Relaxed structures from a DFT study of these cases:
- Sn on Ga's site with added H near the interface of amorphous HfO2 on amorphous InGaZnO4
- Sn on Ga's site near the interface of amorphous HfO2 on amorphous InGaZnO4

They can include metastable forms and reference structures, such as a clean host or a free molecule. Learned potentials proposed many of the starting structures, and made any amorphous part.

A periodic cell (Ga19HHf40In20O160SnZn20, charge +2), relaxed in r2SCAN:
261
Lattice="11 0 0 0 11 0 0 0 26.3517" pbc="T T T"
O 7.861 1.056 0.048
O 6.054 8.434 0.134
In 1.727 9.361 0.211
O 5.202 0.103 0.441
O 4.461 5.686 0.456
O 3.434 8.285 0.632
Ga 0.909 4.391 0.687
In 9.514 2.221 0.816
O 10.4 5.666 0.838
Zn 5.208 2.027 0.93
O 0.163 8.034 1.118
O 7.688 9.793 1.541
O 7.217 5.54 1.692
Zn 7.003 7.636 1.656
In 4.793 9.604 1.783
In 9.742 9.626 1.828
O 0.765 10.368 1.831
In 1.901 1.107 1.876
O 1.862 5.455 1.933
Zn 7.26 0.639 2.005
O 0.827 2.946 2.015
In 3.648 6.636 2.14
O 3.681 2.208 2.175
Ga 9.063 5.6 2.174
O 6.586 2.502 2.307
Zn 5.991 4.291 2.518
Ga 0.705 6.859 2.45
O 8.76 7.48 2.458
O 9.22 1.018 2.644
O 9.244 3.782 2.617
O 5.328 7.801 2.808
O 3.218 10.516 2.842
Zn 2.874 3.814 2.85
O 2.033 7.926 3.086
O 5.871 10.905 3.334
O 4.469 4.921 3.42
O 10.544 6.03 3.624
Ga 1.627 9.69 3.585
Zn 4.268 1.014 3.683
Zn 8.093 2.578 3.699
In 0.07 3.935 3.806
O 10.397 9.403 3.905
O 1.266 0.684 4.092
In 9.241 7.713 4.547
In 10.231 0.509 4.551
O 1.968 3.996 4.58
Ga 6.859 10.338 4.743
In 5.572 7.351 4.809
O 7.265 8.578 4.921
O 3.537 6.783 4.985
O 6.888 3.141 5.143
O 8.232 0.521 5.229
O 10.147 2.699 5.193
O 3.763 1.834 5.374
In 3.641 4.752 5.515
O 8.519 5.961 5.533
O 2.095 9.472 5.463
Ga 7.296 4.675 5.988
In 2.063 0.725 6.083
Zn 5.453 2.097 6.101
O 5.714 5.65 6.108
O 5.964 0.032 6.224
Ga 2.943 7.992 6.172
O 0.033 10.893 6.506
O 9.827 8.043 6.612
O 4.765 8.396 6.704
Zn 0.509 8.959 6.816
Ga 10.536 3.15 6.934
Ga 7.766 0.962 6.985
H 8.909 9.732 7.182
O 10.842 4.919 7.374
Ga 4.916 10.098 7.419
Sn 9.258 6.335 7.5
O 1.794 7.477 7.476
O 0.981 2.096 7.584
O 3.261 4.583 7.559
O 8.058 4.691 7.688
Zn 5.674 6.858 7.692
O 3.201 10.746 7.701
O 6.459 2.073 7.767
O 9.172 2.075 7.763
O 8.569 10.375 7.848
Zn 1.613 5.613 8.024
O 7.487 7.242 8.379
In 10.542 0.507 8.46
O 0.59 9.581 8.853
O 5.891 10.328 8.933
Zn 2 2.387 9.143
In 7.768 3.267 9.107
O 4.656 6.421 9.233
Ga 2.394 10.024 9.241
Ga 4.167 4.531 9.268
O 10.215 6.727 9.337
In 7.561 9.093 9.307
Zn 5.453 1.291 9.421
O 3.91 2.67 9.516
O 3.623 8.875 9.959
O 6.049 4.371 10.13
O 2.428 5.394 10.055
Ga 10.884 8.369 10.087
O 2.035 0.505 10.21
O 10.046 0.913 10.393
O 7.097 1.806 10.402
Ga 3.128 7.124 10.514
O 9.074 3.906 10.634
O 9.235 9.082 10.617
In 6.288 6.442 10.685
Ga 9.65 5.653 10.764
O 1.295 2.795 10.916
O 6.404 8.606 10.999
O 1.383 7.897 11.066
Ga 4.877 9.717 11.135
O 4.882 0.54 11.163
In 8.355 0.573 11.464
In 3.309 1.817 11.528
Zn 0.61 0.555 11.568
Ga 1.688 4.428 11.631
O 8.198 6.429 11.566
Zn 6.677 3.221 11.816
O 0.028 5.269 11.897
O 4.459 6.683 11.855
O 3.444 3.881 12.156
In 9.894 3.2 12.48
O 0.198 9.874 12.527
In 8.621 8.402 12.6
O 4.248 9.352 12.825
O 7.928 2.115 12.936
Ga 4.391 5.201 12.919
Ga 1.051 8.278 12.963
O 7.889 10.397 13.04
O 6.14 4.523 13.149
O 10.762 1.48 13.171
O 2.592 0.954 13.274
O 2.006 6.644 13.44
O 10.383 7.458 13.398
O 1.098 3.856 13.569
Zn 5.559 8.276 13.596
Zn 7.752 5.721 13.738
O 7.22 7.543 13.816
O 9.375 4.574 13.978
Zn 10.355 10.655 14.02
Hf 0.214 5.689 14.146
Zn 3.264 10.298 14.156
Hf 1.431 2.082 14.47
Hf 7.408 0.917 14.655
O 4.238 5.498 14.738
O 1.841 8.835 14.705
O 5.643 2.228 15.063
Hf 2.978 7.119 15.271
Hf 5.647 4.205 15.415
O 4.705 8.194 15.367
O 8.985 10.845 15.367
O 0.67 0.287 15.505
O 8.417 2.314 15.744
O 7.333 5.151 15.678
O 6.072 10.793 15.735
O 2.876 2.605 15.816
O 1.633 5.633 15.818
O 0.079 2.763 15.912
O 10.178 5.98 15.915
O 3.321 10.721 16.047
Hf 9.178 4.229 16.211
Hf 4.516 1.234 16.523
Hf 9.995 1.137 16.58
Hf 1.303 9.709 16.725
Hf 5.851 9.015 16.817
O 7.523 8.012 16.923
O 2.392 7.836 17.125
O 10.8 8.235 17.119
O 5.362 4.266 17.34
Hf 0.587 6.385 17.444
Hf 1.765 3.335 17.47
O 10.881 4.309 17.645
O 10.484 10.581 17.818
O 5.095 7.389 17.933
O 5.853 1.454 18.02
O 8.306 4.596 17.973
Hf 9.044 8.732 18.135
O 3.467 2.254 18.239
Hf 6.757 6.089 18.155
O 9.337 1.969 18.302
O 2.246 10.241 18.348
O 2.111 5.125 18.538
O 5.09 9.917 18.527
O 7.953 10.379 18.541
O 1.027 1.956 18.638
Hf 3.544 8.479 19.011
Hf 5.21 3.195 19.141
O 8.126 7.165 19.198
Hf 9.833 3.776 19.314
O 10.597 6.103 19.317
Hf 9.673 0.411 19.638
Hf 6.314 0.247 19.735
Hf 2.559 0.827 19.668
O 5.857 5.265 19.704
O 1.673 7.752 19.679
O 9.989 8.902 19.971
O 6.844 2.483 20.139
O 4.558 1.27 20.353
Hf 1.401 5.747 20.367
O 0.511 0.159 20.606
O 8.658 4.78 20.565
O 2.994 9.911 20.605
O 0.442 4.014 20.714
O 4.272 7.585 20.654
O 9.685 2.196 20.767
O 4.148 3.828 20.768
O 8.112 0.162 20.907
Hf 9.28 6.707 20.911
Hf 0.808 9.107 21.03
O 2.272 1.984 21.359
O 5.987 9.926 21.433
Hf 4.692 5.706 21.57
Hf 7.526 3.524 21.706
O 0.189 7.019 21.744
O 7.904 7.843 21.84
Hf 0.388 2.221 21.854
O 2.568 5.916 21.981
Hf 4.192 9.22 22.233
Hf 4.119 2.333 22.293
O 6.535 5.201 22.272
Hf 7.894 9.791 22.387
O 2.095 8.681 22.597
O 10.07 9.551 22.564
O 4.026 0.224 22.811
O 6.152 2.406 22.845
O 8.991 5.698 22.878
O 5.099 7.386 23.078
O 4.176 4.291 23.195
O 8.679 2.936 23.267
O 0.625 0.82 23.444
Hf 1.571 6.95 23.434
O 0.397 3.396 23.501
Hf 7.262 6.737 23.52
O 8.514 0.127 24.001
O 7.239 8.763 24.114
O 3.253 2.122 24.26
Hf 9.719 4.425 24.317
Hf 10.399 10.439 24.347
O 6.126 0.303 24.536
O 3.982 9.273 24.49
Hf 7.268 2.022 24.571
O 0.123 6.029 24.579
O 2.99 6.345 24.72
Hf 4.129 0.253 24.826
O 5.91 5.843 24.861
O 0.628 8.653 24.873
Hf 1.219 2.084 24.984
Hf 4.05 4.357 25.159
O 8.486 6.375 25.276
Hf 4.614 7.441 25.279
O 5.583 3.023 25.658
O 8.278 3.608 25.652
Hf 10.179 7.307 25.815
Hf 7.277 10.033 25.765
O 10.79 0.848 25.911
O 10.784 3.389 25.918
O 9.303 9.271 25.878
O 2.3 3.702 26
O 2.397 0.411 26.1
Zn 7.025 5.004 26.185

A periodic cell (Ga19HHf40In20O160SnZn20, charge +1, net moment 1 μB), relaxed in r2SCAN:
261
Lattice="11 0 0 0 11 0 0 0 26.3517" pbc="T T T"
O 7.87 1.04 0.036
O 6.047 8.426 0.095
In 1.723 9.337 0.223
O 5.173 0.105 0.45
O 4.397 5.716 0.444
Ga 0.898 4.363 0.714
O 3.432 8.281 0.662
In 9.518 2.202 0.84
Zn 5.197 2.036 0.947
O 10.401 5.633 0.892
O 0.205 7.999 1.115
O 7.644 9.793 1.528
O 7.197 5.485 1.637
Zn 6.98 7.552 1.583
In 4.823 9.589 1.802
In 9.711 9.597 1.83
O 0.746 10.336 1.839
In 1.887 1.078 1.887
Zn 7.248 0.627 2.002
O 0.782 2.89 2.004
O 1.85 5.406 1.984
O 3.662 2.193 2.189
Ga 9.002 5.55 2.214
In 3.636 6.631 2.195
O 6.615 2.485 2.267
O 8.784 7.484 2.303
Ga 0.655 6.804 2.467
O 9.226 0.953 2.635
O 9.231 3.718 2.618
Zn 6.079 4.265 2.659
O 5.36 7.778 2.781
O 3.201 10.482 2.826
Zn 2.922 3.804 2.902
O 1.985 7.864 3.135
O 5.846 10.913 3.346
O 4.504 4.912 3.452
Ga 1.621 9.651 3.575
Zn 4.229 0.982 3.698
Zn 8.096 2.497 3.722
O 10.462 5.987 3.657
In 0.076 3.884 3.795
O 10.335 9.349 3.909
O 1.235 0.653 4.093
In 9.119 7.65 4.463
In 10.209 0.448 4.555
O 1.967 4.035 4.595
O 7.674 5.982 4.565
In 5.788 7.149 4.732
Ga 6.82 10.373 4.771
O 3.676 6.821 4.955
O 7.274 8.648 4.982
O 6.802 3.095 5.069
O 8.204 0.589 5.209
O 10.168 2.69 5.22
O 3.709 1.788 5.375
O 2.106 9.47 5.445
In 3.615 4.805 5.574
Ga 7.197 4.7 5.796
In 2.034 0.67 6.087
Zn 5.384 2.127 6.103
Ga 3.031 8.023 6.13
O 5.962 0.081 6.267
O 5.616 5.533 6.307
O 9.813 7.787 6.496
O 10.981 10.791 6.508
O 4.799 8.418 6.761
Zn 0.476 8.866 6.778
Ga 7.733 1.03 6.971
Ga 10.55 3.153 6.96
H 8.838 9.816 7.106
O 8.223 4.709 7.343
O 1.811 7.473 7.385
O 10.893 4.893 7.519
Ga 4.922 10.117 7.454
O 0.966 2.03 7.601
O 3.199 4.55 7.613
O 6.444 2.171 7.741
Sn 9.364 6.328 7.748
Zn 5.648 6.889 7.717
O 3.195 10.751 7.708
O 9.162 2.094 7.774
O 8.523 10.402 7.823
Zn 1.645 5.661 8.097
In 10.518 0.491 8.451
O 7.498 7.167 8.525
O 0.596 9.581 8.88
In 7.769 3.399 8.99
O 5.891 10.379 8.975
Zn 2.031 2.373 9.136
Ga 2.404 10.027 9.242
Ga 4.17 4.552 9.27
O 4.626 6.449 9.274
In 7.557 9.114 9.318
Zn 5.495 1.351 9.43
O 3.938 2.684 9.536
O 10.314 6.809 9.489
O 3.653 8.903 9.972
O 6.098 4.428 10.055
O 2.437 5.427 10.117
O 2.102 0.498 10.249
Ga 10.921 8.498 10.24
O 7.16 1.904 10.334
O 10.059 0.926 10.398
O 9.074 3.986 10.567
Ga 3.171 7.154 10.564
In 6.323 6.483 10.665
O 9.213 9.136 10.662
O 1.331 2.788 10.924
Ga 9.677 5.705 10.86
O 6.415 8.635 11.028
O 1.445 7.94 11.135
Ga 4.9 9.773 11.135
O 4.993 0.597 11.224
In 8.312 0.574 11.404
In 3.361 1.816 11.544
Zn 0.634 0.61 11.555
O 8.205 6.452 11.643
Ga 1.729 4.414 11.654
Zn 6.715 3.254 11.764
O 0.044 5.217 11.949
O 4.517 6.71 11.907
O 3.505 3.885 12.141
In 9.867 3.193 12.436
O 0.215 9.888 12.501
In 8.612 8.436 12.652
O 4.244 9.375 12.814
O 7.95 2.123 12.902
Ga 4.438 5.197 12.926
Ga 1.081 8.3 13.009
O 7.888 10.437 13.038
O 6.18 4.513 13.142
O 10.806 1.524 13.174
O 2.636 0.97 13.298
O 10.408 7.46 13.393
O 2.027 6.651 13.478
Zn 5.534 8.237 13.546
O 1.206 3.884 13.601
Zn 7.775 5.741 13.738
O 7.217 7.568 13.869
O 9.405 4.562 13.98
Zn 10.377 10.7 13.987
Hf 0.245 5.677 14.156
Zn 3.298 10.306 14.173
Hf 1.464 2.1 14.472
Hf 7.421 0.917 14.634
O 4.266 5.488 14.749
O 1.858 8.843 14.73
O 5.66 2.223 15.061
Hf 2.997 7.104 15.292
O 4.709 8.196 15.35
O 9.007 10.853 15.346
Hf 5.678 4.197 15.416
O 0.689 0.288 15.502
O 8.437 2.318 15.727
O 7.357 5.153 15.67
O 6.098 10.796 15.74
O 2.903 2.603 15.837
O 0.104 2.767 15.917
O 1.657 5.615 15.851
O 10.2 5.979 15.919
O 3.35 10.717 16.065
Hf 9.195 4.228 16.206
Hf 4.535 1.238 16.53
Hf 10.012 1.138 16.568
Hf 1.306 9.711 16.729
Hf 5.853 9.012 16.802
O 7.523 8.006 16.928
O 2.397 7.836 17.138
O 10.805 8.232 17.124
O 5.389 4.257 17.342
Hf 1.778 3.339 17.477
Hf 0.596 6.385 17.458
O 10.89 4.307 17.655
O 10.493 10.581 17.806
O 5.094 7.381 17.923
O 5.863 1.451 18.032
O 8.313 4.592 17.967
Hf 9.045 8.726 18.136
Hf 6.757 6.084 18.159
O 9.342 1.96 18.292
O 3.478 2.258 18.255
O 2.252 10.242 18.352
O 5.102 9.905 18.527
O 7.96 10.375 18.536
O 1.037 1.956 18.641
O 2.119 5.124 18.559
Hf 3.548 8.477 19.017
Hf 5.218 3.194 19.154
O 8.127 7.162 19.203
Hf 9.833 3.76 19.311
O 10.594 6.107 19.321
Hf 9.679 0.398 19.633
Hf 6.316 0.236 19.741
Hf 2.566 0.826 19.675
O 5.855 5.266 19.707
O 1.67 7.751 19.684
O 9.987 8.927 19.966
O 6.85 2.483 20.152
O 4.565 1.262 20.364
Hf 1.394 5.746 20.38
O 0.521 0.155 20.604
O 8.649 4.765 20.553
O 3.002 9.908 20.608
O 0.433 4.013 20.72
O 4.27 7.578 20.658
O 9.699 2.178 20.755
O 4.159 3.82 20.783
O 8.115 0.152 20.902
Hf 9.27 6.681 20.919
Hf 0.804 9.109 21.033
O 2.274 1.982 21.367
O 5.988 9.915 21.438
Hf 4.679 5.705 21.587
Hf 7.521 3.531 21.721
O 0.173 7.014 21.749
O 7.904 7.822 21.845
Hf 0.387 2.214 21.861
O 2.557 5.92 21.99
Hf 4.187 9.215 22.247
Hf 4.12 2.325 22.311
O 6.522 5.199 22.284
Hf 7.903 9.772 22.38
O 2.086 8.68 22.598
O 10.077 9.546 22.559
O 4.027 0.215 22.824
O 6.152 2.403 22.856
O 8.975 5.666 22.869
O 5.095 7.385 23.089
O 8.693 2.91 23.25
O 4.161 4.282 23.206
O 0.622 0.807 23.445
Hf 1.541 6.957 23.449
O 0.401 3.388 23.506
Hf 7.254 6.727 23.546
O 8.516 0.117 23.992
O 7.267 8.755 24.107
O 3.255 2.112 24.277
Hf 9.711 4.413 24.324
Hf 10.4 10.421 24.355
O 6.118 0.292 24.545
O 3.954 9.261 24.502
Hf 7.292 1.989 24.562
O 0.102 6.02 24.598
O 2.961 6.334 24.704
Hf 4.118 0.237 24.848
O 5.892 5.838 24.872
O 0.614 8.631 24.876
Hf 1.209 2.071 24.994
Hf 4.023 4.356 25.172
O 8.483 6.341 25.273
Hf 4.583 7.422 25.308
O 8.277 3.576 25.627
O 5.585 3.055 25.683
Hf 7.276 10.022 25.767
O 10.78 0.831 25.904
O 10.774 3.375 25.92
Hf 10.16 7.278 25.856
O 9.303 9.257 25.892
O 2.286 3.685 26.014
O 2.376 0.397 26.102
Zn 6.944 4.882 26.178

A periodic cell (Ga19HHf40In20O160SnZn20), relaxed in r2SCAN:
261
Lattice="11 0 0 0 11 0 0 0 26.3517" pbc="T T T"
O 7.864 1.012 0.017
O 6.048 8.381 0.09
In 1.732 9.305 0.213
O 5.173 0.07 0.438
O 4.386 5.695 0.421
Ga 0.875 4.345 0.706
O 3.439 8.253 0.663
O 10.361 5.579 0.835
In 9.477 2.185 0.853
Zn 5.207 2.012 0.959
O 0.223 7.954 1.103
O 7.612 9.773 1.517
Zn 6.969 7.485 1.579
O 7.17 5.417 1.679
In 4.834 9.563 1.809
In 9.695 9.605 1.807
O 0.749 10.308 1.804
In 1.879 1.055 1.884
Zn 7.242 0.59 2.025
O 0.804 2.883 2
O 1.848 5.395 1.955
O 3.664 2.156 2.184
O 6.657 2.438 2.225
Ga 8.994 5.499 2.19
In 3.65 6.591 2.201
O 8.792 7.456 2.244
Ga 0.669 6.785 2.468
O 9.242 0.875 2.611
O 9.223 3.652 2.618
O 5.362 7.755 2.782
O 3.194 10.453 2.806
Zn 2.913 3.77 2.885
Zn 6.141 4.18 2.86
O 1.986 7.844 3.144
O 4.474 4.881 3.439
O 5.838 10.879 3.379
O 10.447 5.914 3.574
Ga 1.593 9.64 3.551
Zn 4.206 0.936 3.705
Zn 8.114 2.427 3.775
In 0.081 3.845 3.794
O 10.334 9.348 3.855
O 1.223 0.646 4.065
In 9.142 7.624 4.421
O 7.646 5.997 4.504
In 10.192 0.408 4.573
O 1.975 4.012 4.586
In 5.807 7.19 4.752
Ga 6.845 10.381 4.807
O 6.65 3.231 4.872
O 3.687 6.811 4.944
O 7.32 8.658 4.963
O 8.165 0.688 5.203
O 10.193 2.629 5.2
O 3.721 1.762 5.377
O 2.092 9.486 5.405
In 3.619 4.797 5.56
Ga 7.209 4.726 5.768
Zn 5.429 2.125 6.045
In 2.007 0.684 6.082
Ga 2.987 8.034 6.066
O 10.253 7.491 6.173
O 5.97 0.071 6.293
O 5.637 5.578 6.312
O 10.987 10.778 6.48
O 4.751 8.48 6.678
Zn 0.476 8.87 6.732
Ga 10.553 3.09 6.956
Ga 7.747 0.948 7.07
O 8.389 4.482 7.117
O 1.912 7.518 7.45
O 0.068 4.787 7.47
Ga 4.876 10.147 7.451
O 0.982 1.971 7.609
O 3.28 4.639 7.623
Sn 9.618 6.236 7.622
O 6.456 2.205 7.685
Zn 5.223 6.883 7.697
O 3.154 10.766 7.697
O 9.205 2.072 7.798
O 8.482 10.519 7.994
Zn 1.691 5.708 8.176
H 7.725 6.993 8.277
In 10.413 0.382 8.439
O 6.912 7.442 8.646
In 7.806 3.451 8.892
O 0.624 9.577 8.864
O 5.74 10.456 9.026
Zn 1.98 2.295 9.181
Ga 2.411 10.026 9.243
Ga 4.152 4.549 9.328
In 7.541 9.329 9.343
Zn 5.483 1.424 9.424
O 4.514 6.455 9.382
O 10.691 6.688 9.499
O 3.909 2.692 9.553
O 6.112 4.497 10.012
O 3.677 8.925 9.99
O 2.412 5.425 10.195
Ga 10.991 8.413 10.172
O 2.154 0.475 10.306
O 7.17 1.979 10.273
O 10.089 0.902 10.419
O 9.071 3.988 10.536
Ga 3.152 7.185 10.632
O 9.28 9.011 10.585
In 6.304 6.587 10.657
Ga 9.721 5.709 10.753
O 1.347 2.765 10.978
O 6.466 8.774 11.087
Ga 4.904 9.867 11.121
O 1.501 8.031 11.195
O 5.067 0.691 11.307
In 8.312 0.696 11.39
O 8.232 6.468 11.531
Zn 0.642 0.595 11.579
In 3.379 1.832 11.582
Zn 6.741 3.357 11.691
Ga 1.72 4.409 11.69
O 0.001 5.181 11.97
O 4.544 6.771 11.97
O 3.527 3.907 12.156
In 9.856 3.248 12.431
In 8.634 8.45 12.553
O 0.195 9.928 12.57
O 4.252 9.44 12.805
O 7.91 2.194 12.892
Ga 4.459 5.221 12.934
Ga 1.063 8.348 13.041
O 8.045 10.504 13.022
O 6.206 4.557 13.144
O 10.757 1.567 13.192
O 2.613 0.988 13.322
O 10.406 7.467 13.389
O 2.021 6.673 13.494
Zn 5.528 8.256 13.502
O 1.219 3.909 13.627
Zn 7.79 5.787 13.742
O 7.236 7.605 13.791
O 9.385 4.592 14.004
Zn 10.236 10.742 13.964
Hf 0.238 5.703 14.157
Zn 3.297 10.325 14.176
Hf 1.417 2.103 14.475
Hf 7.396 0.97 14.627
O 4.266 5.492 14.761
O 1.862 8.86 14.75
O 5.638 2.249 15.055
Hf 2.998 7.114 15.296
O 4.716 8.206 15.321
Hf 5.696 4.223 15.409
O 8.939 10.88 15.398
O 0.646 0.306 15.515
O 8.4 2.357 15.727
O 7.351 5.218 15.698
O 6.074 10.824 15.718
O 2.862 2.597 15.85
O 0.061 2.79 15.924
O 1.655 5.633 15.865
O 10.202 6.008 15.929
O 3.34 10.729 16.073
Hf 9.198 4.256 16.208
Hf 4.511 1.264 16.526
Hf 9.98 1.153 16.579
Hf 1.292 9.735 16.722
Hf 5.836 9.037 16.783
O 7.512 8.044 16.912
O 2.395 7.853 17.143
O 10.8 8.256 17.128
O 5.379 4.253 17.33
Hf 1.763 3.354 17.482
Hf 0.597 6.41 17.467
O 10.884 4.329 17.661
O 10.47 10.599 17.818
O 5.085 7.394 17.901
O 5.842 1.457 18.03
O 8.306 4.599 17.968
Hf 6.749 6.096 18.138
Hf 9.032 8.747 18.13
O 9.319 1.972 18.306
O 3.463 2.274 18.264
O 2.235 10.259 18.353
O 5.09 9.91 18.524
O 7.943 10.392 18.546
O 2.113 5.137 18.567
O 1.018 1.975 18.651
Hf 3.534 8.489 19.01
Hf 5.212 3.204 19.152
O 8.117 7.172 19.186
Hf 9.823 3.768 19.31
O 10.58 6.117 19.322
Hf 9.661 0.406 19.645
Hf 6.3 0.24 19.744
Hf 2.548 0.836 19.678
O 5.837 5.278 19.685
O 1.65 7.759 19.679
O 9.969 8.942 19.963
O 6.837 2.487 20.155
O 4.549 1.262 20.366
Hf 1.38 5.755 20.384
O 8.625 4.766 20.539
O 0.506 0.163 20.606
O 4.254 7.579 20.647
O 2.988 9.911 20.606
O 0.418 4.023 20.724
O 9.677 2.192 20.77
O 4.15 3.821 20.778
O 8.096 0.157 20.914
Hf 9.253 6.674 20.913
Hf 0.784 9.115 21.035
O 2.26 1.99 21.374
O 5.974 9.907 21.433
Hf 4.67 5.706 21.58
Hf 7.528 3.522 21.731
O 0.155 7.014 21.748
O 7.892 7.809 21.843
Hf 0.372 2.227 21.873
O 2.546 5.925 21.988
Hf 4.172 9.207 22.245
Hf 4.113 2.321 22.31
O 6.509 5.186 22.271
Hf 7.891 9.76 22.38
O 2.071 8.678 22.593
O 10.069 9.536 22.552
O 4.011 0.206 22.822
O 6.146 2.398 22.853
O 8.958 5.633 22.858
O 5.082 7.369 23.081
O 4.146 4.277 23.196
O 8.686 2.898 23.271
O 0.603 0.8 23.439
O 0.387 3.387 23.516
Hf 1.522 6.957 23.453
Hf 7.245 6.704 23.551
O 8.505 0.099 23.982
O 7.255 8.739 24.102
O 3.25 2.108 24.276
Hf 9.681 4.414 24.358
Hf 10.385 10.409 24.359
O 6.106 0.28 24.534
O 3.945 9.246 24.5
Hf 7.283 1.975 24.567
O 0.085 6.014 24.59
O 2.943 6.321 24.697
Hf 4.108 0.225 24.847
O 5.888 5.814 24.868
O 0.601 8.618 24.871
Hf 1.189 2.048 24.996
Hf 3.993 4.335 25.162
O 8.476 6.322 25.253
Hf 4.577 7.396 25.306
O 8.241 3.569 25.643
O 5.563 3.04 25.686
Hf 7.25 10.003 25.768
O 10.767 0.801 25.901
O 10.749 3.329 25.922
Hf 10.143 7.262 25.865
O 9.29 9.245 25.895
O 2.257 3.674 25.997
O 2.368 0.383 26.088
Zn 6.842 4.81 26.235
